Relaxed structures: In(101) on Ti-ended Ti3AlC2(0001) (312 MAX structure)

The metal film is strained to fit the substrate, and the learned potential PET-MAD placed it. DFT then relaxed the substrate's upper half and the film's two nearest planes, with the rest of the film rigid.

The strained film alone (28 In atoms), relaxed in r2SCAN+rVV10:
28
Lattice="3.0639 5.3069 0 -10.7237 2.6534 0 0 0 37.9491" pbc="T T F"
In 2.946 5.279 24.03
In -3.025 5.179 24.07
In -6.201 5.328 24.064
In 1.37 2.508 24.196
In -4.384 2.569 24.198
In -7.525 2.555 24.347
In -0.041 5.147 24.549
In -7.946 4.152 27.043
In -5.181 5.903 27.034
In -2.554 1.37 27.082
In -5.395 2.547 27.109
In 0.226 3.162 27.1
In -2.463 4.591 27.08
In -7.666 7.639 27.097
In -7.21 2.25 29.767
In -1.739 2.63 29.767
In -9.837 3.767 29.767
In -4.365 4.146 29.767
In 1.106 4.525 29.767
In -6.991 5.662 29.767
In -1.52 6.041 29.767
In -1.036 0.815 32.466
In -3.662 2.331 32.466
In -6.288 3.847 32.466
In -0.817 4.227 32.466
In -8.914 5.364 32.466
In -3.443 5.743 32.466
In -6.069 7.259 32.466

The substrate's slab alone (16 Al, 32 C and 48 Ti atoms), relaxed in r2SCAN+rVV10:
96
Lattice="3.0639 5.3069 0 -10.7237 2.6534 0 0 0 37.9491" pbc="T T F"
Al 0 0 5.5
Al -7.66 2.653 5.5
Al -4.596 2.653 5.5
Al -1.532 2.653 5.5
Al 1.532 2.653 5.5
Al -6.128 5.307 5.5
Al -3.064 5.307 5.5
Al 0 5.307 5.5
Ti -1.532 0.884 7.735
Ti -9.192 3.538 7.735
Ti -6.128 3.538 7.735
Ti -3.064 3.538 7.735
Ti 0 3.538 7.735
Ti -7.66 6.191 7.735
Ti -4.596 6.191 7.735
Ti -1.532 6.191 7.735
C -6.128 1.769 8.824
C -3.064 1.769 8.824
C 0 1.769 8.824
C -7.66 4.423 8.824
C -4.596 4.423 8.824
C -1.532 4.423 8.824
C 1.532 4.422 8.824
C -6.128 7.076 8.824
Ti 0 0 10.104
Ti -7.66 2.653 10.104
Ti -4.596 2.653 10.104
Ti -1.532 2.653 10.104
Ti 1.532 2.653 10.104
Ti -6.128 5.307 10.104
Ti -3.064 5.307 10.104
Ti 0 5.307 10.104
C -1.532 0.884 11.401
C -9.192 3.538 11.401
C -6.128 3.538 11.401
C -3.064 3.538 11.401
C 0 3.538 11.401
C -7.66 6.191 11.401
C -4.596 6.191 11.401
C -1.532 6.191 11.401
Ti -6.128 1.769 12.473
Ti -3.064 1.769 12.473
Ti 0 1.769 12.473
Ti -7.66 4.423 12.473
Ti -4.596 4.423 12.473
Ti -1.532 4.423 12.473
Ti 1.532 4.423 12.473
Ti -6.128 7.076 12.473
Al 0 0 14.757
Al -7.66 2.653 14.757
Al -4.596 2.653 14.757
Al -1.532 2.653 14.757
Al 1.532 2.653 14.757
Al -6.128 5.307 14.757
Al -3.064 5.307 14.757
Al 0 5.307 14.757
Ti -6.128 1.769 17.043
Ti -3.064 1.769 17.043
Ti 0 1.769 17.043
Ti -7.66 4.423 17.043
Ti -4.596 4.423 17.043
Ti -1.532 4.423 17.043
Ti 1.532 4.423 17.043
Ti -6.128 7.076 17.043
C -1.532 0.885 18.118
C -9.192 3.538 18.118
C -6.128 3.538 18.118
C -3.064 3.538 18.118
C 0 3.538 18.118
C -7.66 6.192 18.118
C -4.596 6.192 18.118
C -1.532 6.192 18.118
Ti 0 0 19.396
Ti -7.66 2.654 19.396
Ti -4.596 2.654 19.396
Ti -1.532 2.654 19.396
Ti 1.532 2.654 19.396
Ti -6.128 5.307 19.396
Ti -3.064 5.307 19.396
Ti 0 5.307 19.396
C -6.128 1.769 20.725
C -3.064 1.769 20.725
C 0 1.769 20.725
C -7.66 4.423 20.725
C -4.596 4.423 20.725
C -1.532 4.423 20.725
C 1.532 4.422 20.725
C -6.128 7.076 20.725
Ti -1.532 0.884 21.748
Ti -9.192 3.538 21.748
Ti -6.128 3.538 21.748
Ti -3.064 3.538 21.748
Ti 0 3.538 21.748
Ti -7.66 6.191 21.748
Ti -4.596 6.191 21.748
Ti -1.532 6.191 21.748

The strained film alone (28 In atoms), relaxed in r2SCAN+rVV10:
28
Lattice="3.0639 5.3069 0 -10.7237 2.6534 0 0 0 37.9491" pbc="T T F"
In -5.785 1.715 23.999
In -0.314 2.094 23.999
In -8.412 3.231 23.999
In -2.94 3.61 23.999
In -5.567 5.126 23.999
In -0.095 5.505 23.999
In -8.193 6.643 23.999
In -2.247 1.776 26.755
In -10.345 2.913 26.755
In -4.873 3.292 26.755
In 0.598 3.671 26.755
In -7.5 4.809 26.755
In -2.028 5.188 26.755
In -4.655 6.704 26.755
In -4.17 1.481 29.443
In -6.796 2.997 29.443
In -1.325 3.376 29.443
In -9.422 4.513 29.443
In -3.951 4.892 29.443
In 1.52 5.271 29.443
In -6.577 6.409 29.443
In -0.622 1.562 32.142
In -8.719 2.699 32.142
In -3.248 3.078 32.142
In -5.874 4.594 32.142
In -0.403 4.973 32.142
In -8.5 6.11 32.142
In -3.029 6.489 32.142
